Relaxed structures from a DFT study of H2S adsorbed on bare WC(0001), ending in W

They can include metastable forms and reference structures, such as a clean host or a free molecule. Learned potentials proposed many of the starting structures, and made any amorphous part.

A slab (C36H2SW48), relaxed in r2SCAN+rVV10 with the first 36 atoms held:
87
Lattice="10.0706 0 0 -5.0353 8.7213 0 0 0 25" pbc="T T F"
W 0 0 5
W 5.035 0 5
W 2.518 1.454 5
W 7.553 1.454 5
W 0 2.907 5
W 5.035 2.907 5
W -2.518 4.361 5
W 2.518 4.361 5
W 0 5.814 5
W 5.035 5.814 5
W -2.518 7.268 5
W 2.518 7.268 5
C 1.679 0 6.416
C 6.714 0 6.416
C -0.839 1.454 6.416
C 4.196 1.454 6.416
C 1.679 2.907 6.416
C 6.714 2.907 6.416
C -0.839 4.361 6.416
C 4.196 4.361 6.416
C -3.357 5.814 6.416
C 1.679 5.814 6.416
C -0.839 7.268 6.416
C 4.196 7.268 6.416
W 0 0 7.833
W 5.035 0 7.833
W 2.518 1.454 7.833
W 7.553 1.454 7.833
W 0 2.907 7.833
W 5.035 2.907 7.833
W -2.518 4.361 7.833
W 2.518 4.361 7.833
W 0 5.814 7.833
W 5.035 5.814 7.833
W -2.518 7.268 7.833
W 2.518 7.268 7.833
C 1.678 0.001 9.255
C 6.713 0 9.254
C -0.837 1.455 9.253
C 4.196 1.456 9.256
C 1.682 2.91 9.257
C 6.712 2.91 9.252
C -0.838 4.362 9.254
C 4.195 4.363 9.266
C 1.683 5.813 9.259
C 6.71 5.815 9.255
C -0.84 7.266 9.254
C 4.195 7.266 9.258
W 5.031 0 10.665
W 10.069 0.001 10.666
W 2.517 1.455 10.672
W 7.553 1.459 10.658
W 0.003 2.911 10.664
W 5.036 2.909 10.675
W -2.518 4.363 10.666
W 2.521 4.361 10.685
W 0.003 5.813 10.667
W 5.034 5.816 10.682
W -2.521 7.269 10.664
W 2.518 7.268 10.674
C 6.705 0.02 12.075
C 4.187 1.449 12.1
C -0.838 1.459 12.097
C 1.683 2.904 12.111
C 6.725 2.915 12.094
C -0.842 4.36 12.099
C 4.203 4.356 12.146
C 1.681 5.813 12.12
C 6.712 5.809 12.105
C -0.848 7.257 12.1
C 4.19 7.27 12.119
C -3.362 8.719 12.101
W 0.003 0.019 13.449
W 7.56 1.459 13.44
W 0.011 2.909 13.449
W -2.49 4.361 13.448
W 2.474 1.427 13.462
W 5.092 2.856 13.489
W 2.489 4.337 13.521
W -0.014 5.817 13.451
W 5.073 5.84 13.512
W -2.528 7.253 13.451
W 2.472 7.342 13.459
W 0.003 8.695 13.451
H 3.257 5.963 14.335
H 4.203 1.383 14.529
S 4.309 4.254 15.235

A slab (C36H2SW48), relaxed in rev-vdW-DF2 with the first 36 atoms held:
87
Lattice="10.1008 0 0 -5.0504 8.7475 0 0 0 25.075" pbc="T T F"
W 0 0 5.015
W 5.05 0 5.015
W 2.526 1.458 5.015
W 7.576 1.458 5.015
W 0 2.916 5.015
W 5.05 2.916 5.015
W -2.526 4.374 5.015
W 2.526 4.374 5.015
W 0 5.831 5.015
W 5.05 5.831 5.015
W -2.526 7.29 5.015
W 2.526 7.29 5.015
C 1.684 0 6.435
C 6.734 0 6.435
C -0.842 1.458 6.435
C 4.209 1.458 6.435
C 1.684 2.916 6.435
C 6.734 2.916 6.435
C -0.841 4.374 6.435
C 4.209 4.374 6.435
C -3.367 5.831 6.435
C 1.684 5.831 6.435
C -0.842 7.29 6.435
C 4.209 7.29 6.435
W 0 0 7.856
W 5.05 0 7.856
W 2.526 1.458 7.856
W 7.576 1.458 7.856
W 0 2.916 7.856
W 5.05 2.916 7.856
W -2.526 4.374 7.856
W 2.526 4.374 7.856
W 0 5.831 7.856
W 5.05 5.831 7.856
W -2.526 7.29 7.856
W 2.526 7.29 7.856
C 6.734 0.001 9.28
C -0.841 1.458 9.281
C 4.209 1.458 9.28
C 1.683 2.915 9.28
C 6.736 2.919 9.282
C -0.843 4.373 9.283
C 4.21 4.374 9.28
C -3.367 5.832 9.285
C 1.682 5.832 9.28
C -0.843 7.291 9.283
C 4.21 7.29 9.28
C -3.364 8.745 9.282
W 0.001 0 10.702
W 5.05 0.001 10.703
W 2.526 1.458 10.701
W 7.577 1.459 10.701
W 0 2.916 10.704
W 5.051 2.916 10.701
W -2.525 4.374 10.71
W 2.525 4.373 10.699
W -0.004 5.832 10.703
W 5.053 5.832 10.706
W -2.524 7.29 10.71
W 2.525 7.291 10.7
C 6.734 0.004 12.138
C 4.208 1.459 12.139
C 9.259 1.455 12.14
C 1.683 2.909 12.139
C 6.733 2.917 12.14
C 4.204 4.369 12.134
C 1.681 5.83 12.132
C 4.204 7.291 12.136
C -3.367 8.743 12.139
C -0.84 4.372 12.152
C 6.73 5.83 12.157
C -0.84 7.288 12.151
W 5.067 0.007 13.497
W 2.528 1.455 13.497
W 7.58 1.461 13.496
W 0.016 2.909 13.5
W 5.041 2.917 13.496
W 2.523 4.372 13.493
W 7.569 4.355 13.542
W 0.031 5.832 13.491
W 5.015 5.83 13.496
W -2.53 7.307 13.541
W 2.52 7.291 13.495
W 5.043 8.745 13.497
S -2.483 5.831 15.516
H 6.591 5.829 16.444
H -1.482 5.839 16.489

A slab (C36H2SW48), relaxed in vdW-DF2 with the first 36 atoms held:
87
Lattice="10.3133 0 0 -5.1566 8.9315 0 0 0 25.6025" pbc="T T F"
W 0 0 5.12
W 5.156 0 5.12
W 2.579 1.489 5.12
W 7.735 1.489 5.12
W 0 2.977 5.12
W 5.156 2.977 5.12
W -2.579 4.466 5.12
W 2.579 4.466 5.12
W 0 5.954 5.12
W 5.156 5.954 5.12
W -2.579 7.443 5.12
W 2.579 7.443 5.12
C 1.719 0 6.571
C 6.876 0 6.571
C -0.859 1.489 6.571
C 4.297 1.489 6.571
C 1.719 2.977 6.571
C 6.876 2.977 6.571
C -0.859 4.466 6.571
C 4.297 4.466 6.571
C -3.438 5.954 6.571
C 1.72 5.954 6.571
C -0.859 7.443 6.571
C 4.297 7.443 6.571
W 0 0 8.022
W 5.156 0 8.022
W 2.579 1.489 8.022
W 7.735 1.489 8.022
W 0 2.977 8.022
W 5.156 2.977 8.022
W -2.579 4.466 8.022
W 2.579 4.466 8.022
W 0 5.954 8.022
W 5.156 5.954 8.022
W -2.579 7.443 8.022
W 2.579 7.443 8.022
C 6.876 0.002 9.472
C -0.859 1.489 9.473
C 4.298 1.489 9.473
C 1.719 2.977 9.473
C 6.878 2.98 9.476
C -0.861 4.465 9.476
C 4.298 4.466 9.472
C -3.437 5.955 9.478
C 1.718 5.955 9.472
C -0.861 7.444 9.476
C 4.299 7.444 9.472
C -3.435 8.93 9.475
W 0.001 0 10.922
W 5.156 0.001 10.922
W 2.579 1.488 10.922
W 7.736 1.49 10.922
W -0.001 2.977 10.923
W 5.158 2.977 10.922
W -2.578 4.466 10.932
W 2.578 4.464 10.918
W -0.004 5.955 10.921
W 5.159 5.955 10.924
W -2.577 7.443 10.932
W 2.578 7.446 10.918
C 6.875 0.004 12.385
C 4.297 1.488 12.387
C 9.454 1.486 12.388
C 1.718 2.969 12.387
C 6.878 2.982 12.393
C -0.86 4.464 12.402
C 4.292 4.46 12.379
C 1.717 5.953 12.377
C 6.871 5.953 12.407
C -0.861 7.441 12.401
C 4.292 7.446 12.381
C -3.435 8.923 12.391
W 5.175 0.005 13.772
W 10.303 -0.001 13.773
W 2.581 1.485 13.774
W 7.739 1.491 13.775
W 0.017 2.972 13.775
W 5.145 2.976 13.772
W 7.722 4.446 13.824
W 2.576 4.463 13.768
W 0.044 5.955 13.762
W 5.112 5.952 13.765
W 2.574 7.447 13.77
W -2.588 7.462 13.824
S -2.54 5.952 15.899
H 6.746 5.952 16.816
H -1.549 5.951 16.873

A slab (C36H2SW48), relaxed in RPBE with the first 36 atoms held:
87
Lattice="10.1612 0 0 -5.0806 8.7998 0 0 0 25.225" pbc="T T F"
W 0 0 5.045
W 5.08 0 5.045
W 2.541 1.467 5.045
W 7.621 1.467 5.045
W 0 2.933 5.045
W 5.08 2.933 5.045
W -2.541 4.4 5.045
W 2.541 4.4 5.045
W 0 5.866 5.045
W 5.08 5.866 5.045
W -2.541 7.333 5.045
W 2.541 7.333 5.045
C 1.694 0 6.474
C 6.774 0 6.474
C -0.847 1.467 6.474
C 4.234 1.467 6.474
C 1.694 2.933 6.474
C 6.774 2.933 6.474
C -0.847 4.4 6.474
C 4.234 4.4 6.474
C -3.387 5.866 6.474
C 1.694 5.866 6.474
C -0.847 7.333 6.474
C 4.234 7.333 6.474
W 0 0 7.904
W 5.08 0 7.904
W 2.541 1.467 7.904
W 7.621 1.467 7.904
W 0 2.933 7.904
W 5.08 2.933 7.904
W -2.541 4.4 7.904
W 2.541 4.4 7.904
W 0 5.866 7.904
W 5.08 5.866 7.904
W -2.541 7.333 7.904
W 2.541 7.333 7.904
C 6.774 0.002 9.335
C -0.846 1.467 9.335
C 4.234 1.467 9.335
C 1.693 2.933 9.335
C 6.777 2.937 9.337
C -0.848 4.399 9.338
C 4.235 4.4 9.334
C -3.387 5.867 9.341
C 1.692 5.867 9.335
C -0.848 7.335 9.338
C 4.235 7.334 9.335
C -3.384 8.798 9.337
W 0.001 -0.001 10.764
W 5.08 0.001 10.764
W 2.541 1.467 10.763
W 7.622 1.468 10.763
W 0 2.933 10.765
W 5.081 2.934 10.763
W -2.54 4.4 10.773
W 2.54 4.399 10.76
W -0.004 5.867 10.764
W 5.083 5.867 10.767
W -2.539 7.334 10.773
W 2.539 7.335 10.761
C 6.774 0.004 12.209
C 4.234 1.468 12.21
C 9.315 1.462 12.211
C 1.693 2.926 12.21
C 6.773 2.933 12.211
C -0.844 4.398 12.225
C 4.228 4.396 12.205
C 1.691 5.865 12.202
C 6.77 5.865 12.232
C -0.845 7.332 12.224
C 4.228 7.334 12.207
C -3.387 8.796 12.21
W 5.098 0.009 13.572
W 2.542 1.462 13.571
W 7.625 1.47 13.571
W 0.016 2.923 13.575
W 5.072 2.935 13.571
W 2.536 4.398 13.568
W 7.614 4.379 13.621
W 0.033 5.867 13.566
W 5.041 5.864 13.57
W 2.534 7.334 13.569
W -2.545 7.352 13.62
W 5.074 8.796 13.572
S -2.493 5.865 15.613
H 6.652 5.867 16.547
H -1.502 5.864 16.59

A slab (C36H2SW48), relaxed in rev-vdW-DF2 with the first 36 atoms held:
87
Lattice="10.1008 0 0 -5.0504 8.7475 0 0 0 25.075" pbc="T T F"
W 0 0 5.015
W 5.05 0 5.015
W 2.526 1.458 5.015
W 7.576 1.458 5.015
W 0 2.916 5.015
W 5.05 2.916 5.015
W -2.526 4.374 5.015
W 2.526 4.374 5.015
W 0 5.831 5.015
W 5.05 5.831 5.015
W -2.526 7.29 5.015
W 2.526 7.29 5.015
C 1.684 0 6.435
C 6.734 0 6.435
C -0.842 1.458 6.435
C 4.209 1.458 6.435
C 1.684 2.916 6.435
C 6.734 2.916 6.435
C -0.841 4.374 6.435
C 4.209 4.374 6.435
C -3.367 5.831 6.435
C 1.684 5.831 6.435
C -0.842 7.29 6.435
C 4.209 7.29 6.435
W 0 0 7.856
W 5.05 0 7.856
W 2.526 1.458 7.856
W 7.576 1.458 7.856
W 0 2.916 7.856
W 5.05 2.916 7.856
W -2.526 4.374 7.856
W 2.526 4.374 7.856
W 0 5.831 7.856
W 5.05 5.831 7.856
W -2.526 7.29 7.856
W 2.526 7.29 7.856
C 6.733 0.002 9.281
C -0.842 1.458 9.282
C 4.208 1.457 9.285
C 1.683 2.914 9.283
C 6.733 2.92 9.282
C -0.843 4.374 9.286
C 4.21 4.375 9.281
C -3.366 5.832 9.29
C 1.682 5.831 9.282
C -0.842 7.289 9.286
C 4.21 7.29 9.28
C -3.365 8.745 9.285
W 5.051 0.001 10.703
W 2.525 1.455 10.702
W 7.575 1.463 10.696
W -0.001 2.915 10.703
W 5.049 2.917 10.704
W -2.526 4.375 10.711
W 2.525 4.374 10.696
W 0 5.832 10.709
W 5.049 5.833 10.705
W -2.523 7.288 10.711
W 2.526 7.291 10.695
W -5.049 8.746 10.703
C 6.74 0.003 12.127
C 9.253 1.45 12.138
C 1.685 2.917 12.129
C 6.725 2.921 12.139
C -0.838 4.377 12.142
C 4.209 4.371 12.135
C 1.689 5.83 12.137
C -0.831 7.282 12.15
C 4.209 7.296 12.133
C -3.377 8.742 12.147
C 4.21 1.459 12.152
C 6.725 5.827 12.175
W 10.067 0.026 13.495
W 2.505 1.471 13.501
W 7.557 1.458 13.488
W 0.017 2.894 13.499
W 5.043 2.909 13.493
W 7.577 4.337 13.543
W 2.536 4.358 13.488
W 0.051 5.837 13.509
W 4.997 5.837 13.524
W -2.508 7.317 13.529
W 2.521 7.295 13.482
W 0.022 8.742 13.502
H 3.385 0.033 14.539
H -0.78 4.337 14.598
S 6.693 5.835 15.237

A slab (C36H2SW48), relaxed in vdW-DF2 with the first 36 atoms held:
87
Lattice="10.3133 0 0 -5.1566 8.9315 0 0 0 25.6025" pbc="T T F"
W 0 0 5.12
W 5.156 0 5.12
W 2.579 1.489 5.12
W 7.735 1.489 5.12
W 0 2.977 5.12
W 5.156 2.977 5.12
W -2.579 4.466 5.12
W 2.579 4.466 5.12
W 0 5.954 5.12
W 5.156 5.954 5.12
W -2.579 7.443 5.12
W 2.579 7.443 5.12
C 1.719 0 6.571
C 6.876 0 6.571
C -0.859 1.489 6.571
C 4.297 1.489 6.571
C 1.719 2.977 6.571
C 6.876 2.977 6.571
C -0.859 4.466 6.571
C 4.297 4.466 6.571
C -3.438 5.954 6.571
C 1.72 5.954 6.571
C -0.859 7.443 6.571
C 4.297 7.443 6.571
W 0 0 8.022
W 5.156 0 8.022
W 2.579 1.489 8.022
W 7.735 1.489 8.022
W 0 2.977 8.022
W 5.156 2.977 8.022
W -2.579 4.466 8.022
W 2.579 4.466 8.022
W 0 5.954 8.022
W 5.156 5.954 8.022
W -2.579 7.443 8.022
W 2.579 7.443 8.022
C 6.875 0.002 9.474
C -0.859 1.489 9.475
C 4.297 1.488 9.479
C 1.718 2.976 9.476
C 6.875 2.981 9.475
C -0.861 4.466 9.479
C 4.298 4.467 9.474
C -3.437 5.955 9.485
C 1.718 5.954 9.474
C -0.86 7.443 9.479
C 4.299 7.443 9.473
C -3.436 8.929 9.478
W 5.157 0.001 10.922
W 2.579 1.486 10.922
W 7.735 1.494 10.915
W -0.001 2.976 10.922
W 5.156 2.98 10.923
W -2.579 4.467 10.933
W 2.578 4.466 10.915
W -0.002 5.955 10.929
W 5.155 5.956 10.926
W -2.576 7.442 10.932
W 2.579 7.445 10.913
W -5.155 8.929 10.923
C 6.881 0.003 12.374
C 4.298 1.49 12.402
C 9.449 1.48 12.385
C 1.72 2.977 12.378
C 6.868 2.984 12.387
C -0.858 4.468 12.388
C 4.297 4.465 12.383
C 6.868 5.949 12.434
C 1.723 5.953 12.384
C -0.851 7.436 12.402
C 4.298 7.448 12.381
C -3.445 8.925 12.397
W 10.273 0.033 13.768
W 2.551 1.51 13.777
W 7.713 1.488 13.763
W 0.018 2.956 13.775
W 5.147 2.965 13.765
W 2.595 4.449 13.762
W 7.735 4.421 13.825
W 0.06 5.96 13.783
W 5.096 5.96 13.805
W 2.574 7.447 13.756
W -2.564 7.468 13.809
W 0.031 8.924 13.778
H 3.458 0.037 14.79
H -0.77 4.43 14.88
S 6.829 5.953 15.556

A slab (C36H2SW48), relaxed in RPBE with the first 36 atoms held:
87
Lattice="10.1612 0 0 -5.0806 8.7998 0 0 0 25.225" pbc="T T F"
W 0 0 5.045
W 5.08 0 5.045
W 2.541 1.467 5.045
W 7.621 1.467 5.045
W 0 2.933 5.045
W 5.08 2.933 5.045
W -2.541 4.4 5.045
W 2.541 4.4 5.045
W 0 5.866 5.045
W 5.08 5.866 5.045
W -2.541 7.333 5.045
W 2.541 7.333 5.045
C 1.694 0 6.474
C 6.774 0 6.474
C -0.847 1.467 6.474
C 4.234 1.467 6.474
C 1.694 2.933 6.474
C 6.774 2.933 6.474
C -0.847 4.4 6.474
C 4.234 4.4 6.474
C -3.387 5.866 6.474
C 1.694 5.866 6.474
C -0.847 7.333 6.474
C 4.234 7.333 6.474
W 0 0 7.904
W 5.08 0 7.904
W 2.541 1.467 7.904
W 7.621 1.467 7.904
W 0 2.933 7.904
W 5.08 2.933 7.904
W -2.541 4.4 7.904
W 2.541 4.4 7.904
W 0 5.866 7.904
W 5.08 5.866 7.904
W -2.541 7.333 7.904
W 2.541 7.333 7.904
C 6.773 0.002 9.336
C -0.846 1.467 9.336
C 4.233 1.466 9.34
C 1.693 2.932 9.338
C 6.774 2.937 9.337
C -0.848 4.4 9.341
C 4.235 4.401 9.336
C -3.386 5.867 9.346
C 1.692 5.866 9.336
C -0.847 7.333 9.34
C 4.235 7.334 9.335
C -3.385 8.798 9.339
W 5.082 0.001 10.764
W 2.54 1.464 10.764
W 7.62 1.472 10.758
W -0.001 2.932 10.764
W 5.079 2.935 10.765
W -2.541 4.401 10.774
W 2.54 4.4 10.757
W 0 5.867 10.771
W 5.079 5.868 10.767
W -2.538 7.332 10.773
W 2.541 7.335 10.756
W -5.08 8.798 10.764
C 6.78 0.003 12.198
C 4.235 1.468 12.223
C 9.308 1.458 12.209
C 1.695 2.934 12.2
C 6.765 2.938 12.21
C -0.843 4.403 12.213
C 4.234 4.397 12.207
C 1.699 5.865 12.208
C 6.765 5.862 12.247
C -0.837 7.326 12.222
C 4.233 7.34 12.205
C -3.397 8.794 12.219
W 10.125 0.026 13.57
W 2.521 1.479 13.576
W 7.602 1.466 13.564
W 0.018 2.911 13.575
W 5.073 2.926 13.568
W 2.551 4.384 13.563
W 7.621 4.364 13.62
W 0.051 5.871 13.584
W 5.029 5.872 13.601
W 2.535 7.339 13.558
W -2.524 7.358 13.606
W 0.022 8.795 13.577
H 3.404 0.031 14.615
H -0.784 4.363 14.672
S 6.731 5.868 15.328
